Relaxed structures from a DFT study of gaseous RuH2Cl; name: chlorodihydridoruthenium

They can include metastable forms and fragments. An ion may have rearranged or come apart. Learned potentials proposed many of the starting structures.

The neutral form of RuH2Cl (1 Cl, 2 H and 1 Ru atoms, doublet), relaxed in ωB97X-D3(BJ):
4
pbc="F F F"
Ru -0.294 -0.663 -0.235
H -0.619 0.709 -0.84
H -0.885 0.227 0.865
Cl 1.798 -0.272 0.21

The cation of RuH2Cl (1 Cl, 2 H and 1 Ru atoms, charge +1, quintet), relaxed in ωB97X-D3(BJ):
4
pbc="F F F"
Ru 0.288 -0.528 -0.098
H -1.273 0.794 -0.403
H -1.406 0.579 0.33
Cl 2.391 -0.845 0.172

The anion of RuH2Cl (1 Cl, 2 H and 1 Ru atoms, charge -1, triplet), relaxed in ωB97X-D3(BJ):
4
pbc="F F F"
Ru 0.039 -0.024 -0.001
H -1.027 0.507 -1.08
H -1.052 0.81 0.831
Cl 2.04 -1.292 0.25
